Relaxed point defects in BiNbCe2Ba4O12 (R-3)

Each is one defect in a periodic cell, named by the atoms that it adds and removes. Nearby atoms may have rearranged, and its site needn't be the most stable one. Unless it was free, the lattice is the bulk crystal's, which may come from another functional.

O in place of one Ba atom (Ba11Bi3Ce6Nb3O37, charge +2), loosely relaxed in r2SCAN:
60
Lattice="-3.0893 -1.7836 -9.994 -9.2678 -5.3508 0 -9.2678 5.3508 0" pbc="T T T"
Bi -15.475 -1.824 -9.977
Bi -9.286 -1.787 -9.969
O -14.066 -5.741 -9.063
O -17.13 -1.088 -8.879
O -11.989 1.515 -8.85
O -9.302 -3.524 -8.772
Ba -12.353 -3.56 -8.7
O -10.891 -1.161 -8.708
O -13.999 -0.979 -8.73
O -8.003 -0.723 -8.658
Ba -9.268 1.783 -8.735
O -15.53 -3.443 -8.605
O -10.891 -6.11 -8.538
O -4.845 -1.607 -8.218
Ce -18.476 0.028 -7.516
Ce -12.427 0.005 -7.5
Ce -6.277 -0.039 -7.42
Ba -15.465 -1.821 -6.264
Ba -9.331 -1.772 -6.254
O -13.747 -4.538 -6.214
O -18.624 -1.919 -6.164
O -12.532 -1.91 -6.158
Ba -3.029 -1.745 -6.169
O -10.612 0.774 -6.218
O -10.829 -4.272 -6.12
O -7.734 1.052 -6.061
O -16.838 0.763 -6.029
O -13.863 1.109 -5.999
O -6.423 -1.832 -5.918
Nb -12.381 -3.601 -5.021
Nb -6.191 -3.559 -5.049
Nb -9.321 1.782 -4.987
O -13.958 -2.909 -3.871
O -3.013 0.09 -3.855
O -10.899 2.427 -3.943
Ba -9.261 -5.344 -3.762
O -7.715 -2.899 -3.759
O -11.081 -2.611 -3.818
Ba -12.402 -0.009 -3.772
O -15.298 0.069 -3.774
O -9.198 0.09 -3.818
O -7.992 2.728 -3.759
O -4.846 -2.626 -3.693
Ba -6.206 -0.051 -3.723
Ce -15.46 -1.786 -2.535
Ce -9.277 -1.822 -2.541
Ce -12.395 3.52 -2.464
O -10.606 4.2 -1.603
Ba -12.39 -3.573 -1.382
O -9.356 -3.598 -1.445
O -12.461 1.551 -1.376
Ba -6.203 -3.576 -1.326
O -13.702 -1.118 -1.281
O -7.611 -0.96 -1.262
O -4.68 -0.637 -1.309
O -16.754 -0.697 -1.235
Ba -9.298 1.709 -1.249
O -6.389 1.739 -1.192
O -10.789 -0.863 -1.143
Bi -9.261 5.242 -0.031

O in place of one Ba atom (Ba11Bi3Ce6Nb3O37, charge +4), loosely relaxed in r2SCAN:
60
Lattice="-3.0893 -1.7836 -9.994 -9.2678 -5.3508 0 -9.2678 5.3508 0" pbc="T T T"
Bi -15.451 -1.818 -9.99
Bi -9.304 -1.779 -9.979
O -4.617 -0.832 -9.02
O -12.094 1.748 -8.942
O -15.397 -3.572 -8.767
O -9.396 -3.533 -8.781
O -17.049 -1.123 -8.759
O -10.931 -6.256 -8.713
Ba -12.382 -3.555 -8.715
O -13.941 -1.018 -8.726
O -10.888 -1.004 -8.74
O -7.96 -0.752 -8.709
Ba -9.272 1.767 -8.712
O -4.995 -1.807 -7.985
Ce -18.492 0.018 -7.519
Ce -12.45 0.063 -7.515
Ce -6.269 -0.079 -7.427
Ba -15.471 -1.813 -6.277
Ba -9.375 -1.767 -6.275
O -13.786 -4.493 -6.205
O -10.878 -4.363 -6.19
O -18.624 -1.856 -6.168
O -10.739 0.898 -6.233
O -7.816 1.051 -6.188
O -12.436 -1.886 -6.149
Ba -12.273 3.592 -6.144
O -16.912 0.835 -6.014
O -13.934 1.05 -6.021
O -6.489 -1.811 -5.833
Nb -12.378 -3.593 -5.023
Nb -6.216 -3.562 -5.045
Nb -9.299 1.782 -4.992
O -13.87 -2.859 -3.851
O -9.243 0.073 -3.905
O -10.803 2.518 -3.855
O -10.955 -2.722 -3.833
Ba -18.546 -0.007 -3.794
O -15.328 0.045 -3.787
Ba -12.393 0.019 -3.768
O -3.036 0.072 -3.85
O -7.913 2.664 -3.828
O -4.772 -2.66 -3.705
Ba -6.175 -0.034 -3.718
O -7.696 -2.922 -3.632
Ce -15.429 -1.78 -2.562
Ce -9.268 -1.834 -2.536
Ce -3.123 -1.803 -2.442
O -10.577 4.409 -1.42
Ba -12.387 -3.572 -1.301
O -13.77 -1.016 -1.262
O -7.676 -0.875 -1.276
O -16.875 -0.681 -1.31
O -4.722 -0.698 -1.325
O -12.421 1.61 -1.336
Ba -9.299 1.73 -1.267
Ba -15.424 1.786 -1.34
O -9.365 -3.607 -1.179
O -10.808 -0.842 -1.244
O -6.328 1.763 -1.219
Bi -18.452 -0.067 -0.085

O in place of one Ba atom (Ba11Bi3Ce6Nb3O37, charge -2), loosely relaxed in r2SCAN:
60
Lattice="-3.0893 -1.7836 -9.994 -9.2678 -5.3508 0 -9.2678 5.3508 0" pbc="T T T"
Bi -15.398 -1.741 -9.936
Bi -9.32 -1.735 -9.932
Bi -12.38 3.476 -9.829
O -11.373 1.576 -9.319
O -13.852 -5.739 -9.084
O -10.899 -6.005 -8.907
Ba -6.386 -3.581 -8.797
O -7.558 -0.607 -8.759
O -13.904 -0.369 -8.806
Ba -12.314 -3.449 -8.689
O -17.14 -0.796 -8.726
Ba -8.906 1.785 -8.594
O -10.944 -1.028 -8.459
O -9.169 -3.501 -8.377
O -15.247 -3.357 -8.26
O -13.279 2.609 -8.073
Ce -12.348 0.532 -7.618
Ce -9.362 -5.39 -7.367
Ce -5.945 -0.083 -7.436
O -18.459 -2.078 -6.289
O -6.535 -2.092 -6.265
Ba -9.342 -1.713 -6.219
O -12.552 -1.939 -6.114
Ba -15.379 -1.72 -6.141
O -10.81 -4.204 -5.985
O -16.903 0.625 -5.978
O -14.057 0.82 -5.973
O -10.633 0.767 -6.002
O -7.723 0.84 -6.048
O -13.79 -4.523 -5.905
Nb -6.188 -3.553 -5.013
Nb -12.368 -3.502 -4.977
Nb -9.226 1.766 -4.986
O -7.803 -2.921 -3.855
O -7.812 2.81 -3.93
O -13.892 -2.737 -3.76
O -4.997 -2.498 -3.829
O -11.062 -2.42 -3.774
Ba -12.409 -0.007 -3.843
Ba -18.517 0.002 -3.679
Ba -6.2 0.067 -3.731
O -9.03 0.156 -3.689
O -10.594 2.55 -3.749
O -15.245 0.18 -3.633
O -2.889 0.287 -3.573
Ce -3.098 -1.753 -2.636
Ce -9.252 -1.862 -2.491
Ce -15.483 -1.744 -2.46
O -12.558 1.707 -1.598
O -6.531 1.655 -1.527
O -9.475 -3.772 -1.432
O -17.047 -0.536 -1.446
Ba -12.312 -3.587 -1.271
O -4.484 -0.862 -1.256
Ba -15.469 1.746 -1.276
Ba -9.305 1.786 -1.311
O -7.613 -1.269 -1.159
O -13.882 -1.248 -1.055
O -10.558 -0.844 -1.092
O -10.728 4.249 -1.11

O in place of one Ba atom (Ba11Bi3Ce6Nb3O37, charge +1, atomic moments summing to 0.9 μB), loosely relaxed in r2SCAN:
60
Lattice="-3.0893 -1.7836 -9.994 -9.2678 -5.3508 0 -9.2678 5.3508 0" pbc="T T T"
Bi -15.475 -1.824 -9.978
Bi -9.265 -1.793 -9.962
O -14.087 -5.75 -9.074
O -17.164 -1.1 -8.926
O -11.981 1.51 -8.876
Ba -12.348 -3.578 -8.708
O -9.354 -3.603 -8.725
O -10.977 -1.181 -8.671
O -14.042 -0.956 -8.702
Ba -9.278 1.792 -8.738
O -15.529 -3.423 -8.588
O -10.947 -6.129 -8.489
O -8.009 -0.65 -8.526
O -4.87 -1.623 -8.234
Ce -18.485 0.006 -7.505
Ce -12.425 0.002 -7.505
Ce -6.268 -0.024 -7.406
Ba -15.456 -1.803 -6.254
Ba -9.338 -1.776 -6.263
O -13.702 -4.555 -6.229
O -18.633 -1.917 -6.16
O -10.576 0.769 -6.236
Ba -12.302 3.593 -6.185
O -10.802 -4.236 -6.094
O -12.556 -1.905 -6.138
O -16.807 0.743 -6.044
O -13.848 1.128 -6
O -7.684 1.106 -6
O -6.433 -1.826 -5.909
Nb -12.379 -3.598 -5.02
Nb -6.189 -3.554 -5.048
Nb -9.31 1.777 -4.986
O -10.927 2.407 -3.973
O -13.976 -2.947 -3.878
O -2.97 0.089 -3.871
O -7.738 -2.934 -3.784
O -11.11 -2.584 -3.798
Ba -18.523 0.006 -3.765
Ba -12.404 -0.009 -3.777
O -15.277 0.068 -3.783
O -9.197 0.096 -3.823
O -4.87 -2.628 -3.695
Ba -6.197 -0.058 -3.707
O -8.043 2.764 -3.728
Ce -15.468 -1.778 -2.537
Ce -9.283 -1.83 -2.544
Ce -12.368 3.515 -2.481
O -10.547 4.16 -1.626
O -9.39 -3.615 -1.458
Ba -12.375 -3.57 -1.403
O -4.577 -0.625 -1.389
O -12.469 1.54 -1.384
Ba -6.192 -3.558 -1.333
O -13.669 -1.136 -1.301
O -7.626 -1.011 -1.335
O -16.716 -0.636 -1.212
Ba -9.29 1.696 -1.243
O -6.423 1.815 -1.227
O -10.765 -0.848 -1.115
Bi -9.261 5.236 -0.035

O in place of one Ce atom (Ba12Bi3Ce5Nb3O37, charge +2), loosely relaxed in r2SCAN:
60
Lattice="-3.0893 -1.7836 -9.994 -9.2678 -5.3508 0 -9.2678 5.3508 0" pbc="T T T"
Bi -9.338 -1.761 -9.983
Bi -21.465 -1.704 -9.861
Ba -6.185 -3.55 -9.341
O -4.747 -1.052 -8.918
O -17.049 -1.065 -8.754
O -10.882 -0.991 -8.787
O -13.975 -0.744 -8.841
O -7.871 -0.701 -8.796
O -10.983 -5.892 -8.651
O -15.274 -3.481 -8.696
Ba -12.378 -3.508 -8.678
O -9.105 -3.447 -8.651
Ba -9.226 1.774 -8.68
O -12.068 1.99 -8.488
Ce -6.163 -0.04 -7.476
Ce -9.223 -5.319 -7.418
Ce -12.394 0.044 -7.449
O -12.569 -1.887 -6.368
O -13.756 -4.559 -6.296
O -10.81 -4.22 -6.157
O -18.678 -1.982 -6.244
O -6.381 -1.988 -6.234
Ba -15.455 -1.794 -6.222
Ba -9.258 -1.765 -6.239
O -10.596 0.691 -6.169
O -7.67 0.985 -6.228
O -16.901 0.646 -6.086
O -13.947 0.959 -6.094
Ba -12.348 3.559 -5.905
Nb -6.214 -3.571 -5.04
Nb -12.362 -3.501 -5.004
Nb -9.249 1.74 -4.992
O -3.1 0.269 -3.997
O -7.798 -2.888 -3.874
O -13.952 -2.77 -3.945
O -4.978 -2.696 -3.904
O -11.052 -2.491 -3.891
O -10.667 2.386 -3.936
O -7.879 2.753 -3.864
O -9.037 0.047 -3.813
Ba -5.95 -0.081 -3.68
O -15.329 0.078 -3.737
Ba -12.406 0.231 -3.661
Ba -18.848 -0.211 -3.617
Ce -9.271 -1.866 -2.556
Ce -15.468 -1.749 -2.518
O -2.104 -0.767 -1.675
Ba -5.988 -3.436 -1.421
Ba -9.329 1.566 -1.395
Ba -12.403 -3.706 -1.346
O -9.457 -3.74 -1.343
O -12.528 1.547 -1.252
O -6.447 1.725 -1.312
O -13.75 -1.173 -1.213
O -7.74 -1.049 -1.162
O -10.77 -0.867 -1.228
O -4.826 -0.735 -1.226
O -10.206 4.011 -1.082
O -16.714 -0.631 -1.019
Bi -12.366 -0.057 0

O in place of one Ce atom (Ba12Bi3Ce5Nb3O37, charge -2), loosely relaxed in r2SCAN:
60
Lattice="-3.0893 -1.7836 -9.994 -9.2678 -5.3508 0 -9.2678 5.3508 0" pbc="T T T"
O -12.042 1.585 -8.894
Ba -6.173 -3.542 -8.754
O -8.913 -3.383 -8.769
O -4.961 -1.121 -8.836
O -10.797 -5.67 -8.684
Ba -12.335 -3.526 -8.729
O -17.228 -1.178 -8.687
O -8.017 -0.564 -8.736
Ba -9.295 1.819 -8.738
O -10.878 -1.256 -8.627
O -14.027 -0.658 -8.578
O -15.016 -3.547 -8.527
Ce -12.36 0.037 -7.473
Ce -6.174 0 -7.471
Ce -9.225 -5.263 -7.441
O -6.496 -1.885 -6.254
Ba -15.424 -1.754 -6.292
Ba -9.233 -1.728 -6.281
O -16.677 0.769 -6.333
O -10.512 0.77 -6.259
O -7.653 1.254 -6.271
O -10.788 -4.006 -6.241
O -12.667 -1.825 -6.166
O -13.797 1.298 -6.158
O -13.62 -4.659 -6.127
O -18.786 -1.836 -6.086
Ba -12.328 3.58 -5.683
Nb -6.167 -3.556 -4.971
Nb -12.321 -3.547 -5.023
Nb -9.209 1.813 -5.004
O -15.167 0.086 -3.985
O -8.845 0.053 -4.013
O -11.999 -5.067 -3.907
O -7.82 -3.031 -3.933
O -13.921 -2.929 -3.86
O -11.013 -2.421 -3.914
O -5.063 -2.417 -3.944
Ba -12.274 -0.009 -3.912
O -10.711 2.226 -3.9
O -7.896 2.816 -3.851
Ba -6.07 0.021 -3.69
Ba -18.568 -0.052 -3.625
Ce -9.255 -1.718 -2.588
Ce -15.388 -1.783 -2.481
O -13.056 1.209 -1.902
O -10.626 -0.522 -1.505
Ba -12.244 -3.932 -1.41
O -16.65 -0.462 -1.397
Ba -9.621 2.01 -1.377
O -10.464 4.489 -1.442
O -9.509 -3.408 -1.318
O -4.805 -0.45 -1.321
Ba -6.057 -3.285 -1.204
O -7.623 -1.029 -1.198
O -6.78 1.803 -1.193
O -13.791 -1.633 -1.111
O -12.534 2.167 -0.901
Bi -9.214 -5.299 -0.006
Bi -12.4 -0.087 -0.025
Bi -6.254 0.117 -0.002

O in place of one Ce atom (Ba12Bi3Ce5Nb3O37, charge -4), loosely relaxed in r2SCAN:
60
Lattice="-3.0893 -1.7836 -9.994 -9.2678 -5.3508 0 -9.2678 5.3508 0" pbc="T T T"
Bi -12.294 -7.065 -9.941
Bi -15.478 -1.822 -9.946
Ba -6.26 -3.546 -9.26
O -10.754 -5.775 -8.895
Ba -12.28 -3.546 -8.871
O -4.999 -1.138 -8.904
O -11.959 1.599 -8.899
Ba -9.275 1.731 -8.755
O -7.835 -0.458 -8.721
O -8.82 -3.639 -8.621
O -14.141 -0.428 -8.648
O -11.185 -1.272 -8.48
O -17.195 -1.334 -8.443
O -14.784 -3.603 -8.309
Ce -6.097 -0.056 -7.421
Ce -18.559 -0.027 -7.397
Ce -12.405 0.082 -7.422
Ba -9.28 -1.777 -6.362
O -10.347 0.681 -6.447
O -10.891 -4.001 -6.329
O -6.562 -2.082 -6.304
Ba -15.479 -1.817 -6.27
O -7.615 1.248 -6.318
O -12.823 -1.819 -6.125
O -16.818 0.562 -6.052
O -13.771 1.248 -5.887
O -9.729 3.457 -5.941
O -13.614 -4.836 -5.849
Nb -12.357 -3.495 -5.052
Nb -9.22 1.667 -5.075
Nb -6.229 -3.554 -5.048
Ba -12.244 3.591 -4.717
O -11.029 -2.189 -4.066
O -8.649 -0.065 -4.124
O -7.91 -3.018 -3.957
O -7.901 2.757 -3.954
O -10.701 1.648 -3.896
O -13.93 -2.891 -3.82
O -5.265 -2.497 -3.752
O -15.286 0.098 -3.803
O -11.804 -4.75 -3.72
Ba -18.428 0.017 -3.663
Ba -6.092 0.041 -3.588
Ba -12.568 -0.079 -3.542
Ce -9.288 -1.739 -2.681
Ce -15.514 -1.811 -2.556
O -10.744 3.641 -2.496
O -9.562 -3.487 -1.397
Ba -6.139 -3.468 -1.386
O -7.605 -1.178 -1.406
O -16.902 -0.571 -1.439
O -10.629 -0.576 -1.404
O -4.626 -0.499 -1.36
Ba -12.324 -3.751 -1.331
O -13.859 -1.325 -1.25
O -1.58 -0.856 -1.286
O -6.724 1.821 -1.34
Ba -9.484 1.856 -1.277
O -12.842 1.626 -1.19
Bi -6.199 0.034 -0.021

O in place of one Ce atom (Ba12Bi3Ce5Nb3O37, charge +1, atomic moments summing to 0.9 μB), loosely relaxed in r2SCAN:
60
Lattice="-3.0893 -1.7836 -9.994 -9.2678 -5.3508 0 -9.2678 5.3508 0" pbc="T T T"
Bi -9.331 -1.768 -9.986
Bi -21.476 -1.707 -9.874
Ba -6.178 -3.56 -9.314
O -4.866 -1.029 -8.906
O -17.057 -1.095 -8.757
O -10.901 -1.033 -8.805
O -14.007 -0.722 -8.85
O -7.937 -0.66 -8.778
O -15.256 -3.452 -8.687
Ba -12.388 -3.506 -8.68
Ba -9.245 1.787 -8.676
O -10.94 -5.844 -8.628
O -9.058 -3.422 -8.638
O -12.059 1.933 -8.422
Ce -6.172 -0.035 -7.482
Ce -9.221 -5.306 -7.417
Ce -12.39 0.035 -7.448
O -12.615 -1.912 -6.379
O -13.726 -4.583 -6.291
O -18.705 -1.979 -6.237
O -6.392 -1.984 -6.218
Ba -15.459 -1.808 -6.213
Ba -9.247 -1.768 -6.241
O -7.664 1.03 -6.213
O -10.779 -4.177 -6.131
O -16.853 0.627 -6.09
O -10.567 0.651 -6.147
O -13.912 0.991 -6.067
Ba -12.355 3.563 -5.907
Nb -6.206 -3.572 -5.022
Nb -12.357 -3.501 -5.013
Nb -9.253 1.743 -4.989
O -13.969 -2.798 -3.958
O -3.072 0.277 -3.984
O -7.804 -2.908 -3.89
O -4.975 -2.665 -3.889
O -11.087 -2.423 -3.916
O -10.693 2.377 -3.942
O -7.9 2.779 -3.862
O -8.998 0.064 -3.805
Ba -5.937 -0.086 -3.678
O -15.289 0.097 -3.736
Ba -18.841 -0.225 -3.612
Ba -12.413 0.234 -3.64
Ce -9.278 -1.858 -2.564
Ce -15.455 -1.749 -2.518
O -2.119 -0.809 -1.691
O -9.523 -3.691 -1.451
Ba -6.004 -3.451 -1.419
Ba -9.287 1.542 -1.381
Ba -12.396 -3.697 -1.341
O -12.577 1.547 -1.262
O -6.457 1.696 -1.324
O -13.709 -1.207 -1.215
O -10.758 -0.822 -1.22
O -4.804 -0.717 -1.224
O -7.706 -1.091 -1.148
O -16.652 -0.65 -1.085
O -10.232 3.919 -1.144
Bi -12.371 -0.051 -0.011

O in place of one Ce atom (Ba12Bi3Ce5Nb3O37, charge -3, atomic moments summing to 0.9 μB), loosely relaxed in r2SCAN:
60
Lattice="-3.0893 -1.7836 -9.994 -9.2678 -5.3508 0 -9.2678 5.3508 0" pbc="T T T"
O -12.027 1.568 -8.92
O -4.951 -1.123 -8.832
O -10.8 -5.674 -8.691
Ba -12.326 -3.535 -8.739
O -8.851 -3.467 -8.729
Ba -6.161 -3.534 -8.739
O -17.232 -1.224 -8.662
O -7.955 -0.511 -8.664
Ba -9.294 1.81 -8.732
O -14.072 -0.646 -8.554
O -14.981 -3.534 -8.525
O -10.96 -1.288 -8.521
Ce -12.373 0.031 -7.471
Ce -6.164 0.009 -7.459
Ce -9.224 -5.269 -7.433
O -6.506 -1.903 -6.255
Ba -15.432 -1.754 -6.29
Ba -9.233 -1.728 -6.303
O -16.653 0.731 -6.318
O -10.507 0.769 -6.258
O -7.646 1.289 -6.258
O -10.794 -3.985 -6.25
O -13.788 1.33 -6.161
O -13.604 -4.675 -6.127
O -18.833 -1.837 -6.094
O -12.713 -1.824 -6.126
Ba -3.058 -1.758 -5.676
Nb -12.328 -3.541 -5.023
Nb -6.168 -3.55 -4.972
Nb -9.212 1.815 -5.01
O -7.83 -3.053 -3.951
O -15.131 0.089 -3.995
O -8.845 0.067 -4.022
O -11.975 -5.062 -3.911
O -13.928 -2.962 -3.851
O -11.028 -2.403 -3.924
O -5.068 -2.411 -3.94
Ba -12.279 -0.002 -3.908
O -10.719 2.226 -3.898
O -7.92 2.864 -3.881
Ba -6.072 0.024 -3.672
Ba -18.573 -0.045 -3.633
Ce -9.263 -1.733 -2.597
Ce -15.393 -1.772 -2.489
O -13.03 1.235 -1.91
O -10.626 -0.52 -1.496
O -10.452 4.476 -1.456
Ba -12.248 -3.94 -1.413
O -4.754 -0.464 -1.383
O -16.642 -0.408 -1.412
Ba -9.636 2.002 -1.374
O -9.543 -3.426 -1.322
O -7.636 -1.092 -1.287
O -6.835 1.872 -1.286
Ba -6.031 -3.27 -1.189
O -13.788 -1.641 -1.097
O -12.531 2.162 -0.873
Bi -9.207 -5.304 -0.013
Bi -12.398 -0.095 -0.016
Bi -6.244 0.124 -0.015

O in place of one Nb atom (Ba12Bi3Ce6Nb2O37, charge +1), loosely relaxed in r2SCAN:
60
Lattice="-3.0893 -1.7836 -9.994 -9.2678 -5.3508 0 -9.2678 5.3508 0" pbc="T T T"
Bi -12.353 3.564 -9.983
O -7.847 -0.61 -8.988
O -11.008 -6.052 -8.757
O -15.138 -3.482 -8.792
O -17.073 -1.187 -8.75
O -10.854 -1.15 -8.8
O -14.07 -0.697 -8.801
O -12.004 1.81 -8.822
Ba -12.345 -3.569 -8.711
O -8.986 -3.446 -8.694
O -4.672 -1.222 -8.692
Ba -9.249 1.777 -8.731
Ba -15.453 1.774 -8.249
Ce -12.281 -0.054 -7.504
Ce -18.587 -0.037 -7.501
Ce -6.191 0.076 -7.523
O -6.579 -1.543 -6.441
O -13.58 0.974 -6.368
O -17.076 0.533 -6.312
O -10.84 -4.224 -6.158
O -18.894 -1.952 -6.195
O -12.6 -1.977 -6.208
Ba -3.17 -1.826 -6.223
Ba -15.429 -1.633 -6.16
O -10.543 0.681 -6.158
O -7.723 1.278 -6.236
O -13.688 -4.631 -6.147
Ba -9.195 -1.91 -6.137
Nb -12.375 -3.584 -4.988
Nb -9.266 1.769 -5.034
O -5.782 -2.634 -3.986
Ba -6.233 -0.104 -3.888
Ba -18.4 -0.017 -3.885
Ba -12.51 0.114 -3.867
O -13.619 2.806 -3.858
O -7.932 2.765 -3.862
O -13.943 -3.085 -3.809
O -11.204 -2.448 -3.804
O -9.04 0.136 -3.844
O -2.747 0.138 -3.786
O -10.739 2.443 -3.776
O -8.282 -2.885 -3.707
O -15.185 -0.306 -3.709
Ce -15.451 -1.882 -2.528
Ce -9.395 -1.767 -2.515
Ce -12.221 3.619 -2.469
Ba -15.484 1.758 -1.659
O -4.6 -0.694 -1.358
Ba -12.4 -3.575 -1.322
O -16.952 -0.62 -1.27
O -12.611 1.696 -1.303
O -6.489 1.654 -1.284
Ba -9.264 1.755 -1.317
O -13.741 -1.141 -1.173
O -7.589 -1.12 -1.202
O -10.761 -0.615 -1.218
O -10.599 4.247 -1.198
O -9.635 -3.588 -1.112
Bi -6.152 -0.055 -0.038
Bi -12.39 0.035 -0.012

O in place of one Nb atom (Ba12Bi3Ce6Nb2O37, charge +3, atomic moments summing to 1.8 μB), loosely relaxed in r2SCAN:
60
Lattice="-3.0893 -1.7836 -9.994 -9.2678 -5.3508 0 -9.2678 5.3508 0" pbc="T T T"
Bi -3.094 -1.786 -9.989
O -7.816 -0.684 -8.921
O -10.967 -6.045 -8.809
O -17.078 -1.115 -8.811
O -10.816 -1.098 -8.759
O -14.055 -0.675 -8.832
O -12.044 1.854 -8.78
Ba -12.347 -3.551 -8.713
O -9.004 -3.465 -8.735
O -15.174 -3.445 -8.747
O -4.653 -1.132 -8.724
Ba -9.237 1.781 -8.732
Ba -6.16 -3.546 -8.299
Ce -9.303 -5.368 -7.495
Ce -12.27 -0.017 -7.5
Ce -6.167 0.09 -7.504
Ba -3.092 -1.774 -6.267
O -6.443 -1.525 -6.324
O -17.07 0.611 -6.298
O -13.575 0.967 -6.312
O -13.693 -4.602 -6.151
O -12.568 -1.968 -6.166
O -18.859 -1.934 -6.181
Ba -15.418 -1.58 -6.168
O -10.542 0.697 -6.152
O -7.733 1.248 -6.164
O -10.86 -4.273 -6.149
Ba -9.125 -1.888 -6.145
Nb -12.376 -3.572 -5.021
Nb -9.265 1.795 -5.036
O -14.997 2.029 -4.623
O -4.904 -2.611 -3.959
Ba -9.095 -5.25 -3.849
O -13.917 -3.021 -3.807
O -11.088 -2.611 -3.795
Ba -12.386 -0.016 -3.83
Ba -6.263 0 -3.843
O -2.908 -0.001 -3.81
O -9.106 0.178 -3.79
O -10.928 2.455 -3.833
O -8 2.795 -3.807
O -7.969 -2.722 -3.626
O -15.186 -0.198 -3.644
Ce -15.444 -1.839 -2.506
Ce -9.325 -1.756 -2.5
Ce -12.242 3.602 -2.48
Ba -6.26 -3.594 -1.358
O -4.658 -0.756 -1.392
O -12.661 1.678 -1.392
Ba -12.375 -3.591 -1.321
O -6.436 1.674 -1.273
Ba -9.257 1.775 -1.31
O -9.555 -3.631 -1.194
O -13.744 -1.145 -1.151
O -16.958 -0.668 -1.235
O -10.785 -0.653 -1.245
O -10.664 4.259 -1.184
O -7.633 -1.064 -1.132
Bi -12.38 0.039 -0.02
Bi -6.149 -0.032 -0.024

O in place of one Nb atom (Ba12Bi3Ce6Nb2O37, charge -5), loosely relaxed in r2SCAN:
60
Lattice="-3.0893 -1.7836 -9.994 -9.2678 -5.3508 0 -9.2678 5.3508 0" pbc="T T T"
O -11.759 1.623 -8.921
O -11.139 -1.355 -8.795
O -7.89 -0.536 -8.762
Ba -12.481 -3.576 -8.671
O -15.081 -3.527 -8.738
Ba -9.163 1.754 -8.696
O -11.123 -5.834 -8.518
O -4.764 -1.242 -8.53
O -14.141 -0.495 -8.476
O -17.184 -1.281 -8.435
O -8.718 -3.513 -8.258
Ba -6.07 -3.488 -8.037
Ce -12.218 0.001 -7.495
Ce -6.202 0.109 -7.455
Ce -9.369 -5.397 -7.44
Ba -9.195 -1.887 -6.158
Ba -15.337 -1.644 -6.192
Ba -3.177 -1.636 -6.169
O -10.312 0.601 -6.242
O -13.22 1.283 -6.238
O -7.654 1.454 -6.214
O -13.662 -4.481 -6.145
O -10.82 -4.119 -6.052
O -6.617 -1.402 -6.14
O -9.742 3.408 -6.115
O -12.571 -1.875 -6.05
O -17.104 0.341 -5.906
O -15.838 1.015 -5.667
Nb -9.235 1.793 -5.024
Nb -12.365 -3.526 -4.894
O -4.567 -2.003 -3.961
O -8.527 -3.005 -3.873
Ba -12.229 0.113 -3.904
O -9.04 0.148 -3.865
O -11.919 -5.166 -3.817
O -14.681 -0.554 -3.814
Ba -6.251 -0.014 -3.791
O -10.759 2.403 -3.837
O -7.938 2.786 -3.846
O -13.964 -3.278 -3.702
Ba -18.61 -0.145 -3.739
O -11.336 -2.367 -3.636
Ba -15.505 1.709 -2.898
Ce -15.395 -1.908 -2.461
Ce -9.386 -1.749 -2.457
Ce -3.09 -1.749 -2.51
O -7.386 -1.359 -1.655
O -16.828 -0.417 -1.673
O -12.976 1.651 -1.738
O -4.409 -0.45 -1.39
O -10.627 4.117 -1.305
Ba -12.406 -3.576 -1.163
O -10.538 -0.418 -1.174
O -6.624 1.697 -1.221
Ba -9.239 1.839 -1.225
O -9.825 -3.376 -1.062
O -13.826 -1.394 -1.011
Bi -9.21 -5.316 -0.023
Bi -6.148 -0.176 -0.016
Bi -12.479 0.136 -0.009

O in place of one Nb atom (Ba12Bi3Ce6Nb2O37, charge +2, atomic moments summing to 0.9 μB), loosely relaxed in r2SCAN:
60
Lattice="-3.0893 -1.7836 -9.994 -9.2678 -5.3508 0 -9.2678 5.3508 0" pbc="T T T"
Bi -12.355 3.565 -9.992
O -17.165 -1.121 -8.905
O -7.873 -0.655 -8.886
O -11.026 -6.02 -8.764
O -15.226 -3.445 -8.754
O -4.705 -1.167 -8.765
O -10.885 -1.145 -8.822
O -14.133 -0.661 -8.783
O -12.034 1.829 -8.81
Ba -12.378 -3.561 -8.705
O -9.021 -3.469 -8.715
Ba -9.248 1.775 -8.727
Ba -6.18 -3.548 -8.211
Ce -9.324 -5.377 -7.488
Ce -12.28 -0.039 -7.506
Ce -6.184 0.082 -7.495
Ba -3.121 -1.797 -6.27
O -6.487 -1.52 -6.34
O -17.046 0.544 -6.34
O -13.527 0.987 -6.329
O -13.653 -4.606 -6.192
O -18.842 -1.96 -6.214
O -12.576 -1.967 -6.174
Ba -15.434 -1.638 -6.169
O -10.5 0.671 -6.201
O -10.82 -4.239 -6.113
Ba -9.159 -1.882 -6.145
O -7.696 1.252 -6.147
Nb -12.374 -3.576 -4.996
Nb -9.283 1.782 -5.028
O -5.61 -3.212 -4.063
O -4.618 -2.292 -4.004
Ba -6.289 -0.07 -3.859
Ba -12.484 0.035 -3.857
Ba -18.343 0.071 -3.879
O -10.887 2.437 -3.874
O -13.965 -3.109 -3.832
O -11.179 -2.51 -3.765
O -15.229 -0.34 -3.756
O -2.807 0.078 -3.782
O -9.12 0.154 -3.806
O -8.024 2.761 -3.778
O -8.115 -2.756 -3.705
Ce -15.451 -1.879 -2.525
Ce -9.364 -1.754 -2.511
Ce -12.223 3.625 -2.479
Ba -6.235 -3.593 -1.418
O -12.626 1.683 -1.415
Ba -12.385 -3.582 -1.309
O -4.571 -0.712 -1.311
O -6.445 1.668 -1.259
Ba -9.258 1.758 -1.316
O -10.571 4.243 -1.251
O -9.571 -3.619 -1.186
O -13.701 -1.143 -1.237
O -7.561 -1.105 -1.215
O -16.908 -0.623 -1.219
O -10.724 -0.634 -1.162
Bi -12.398 0.045 -0.036
Bi -6.152 -0.046 -0.024
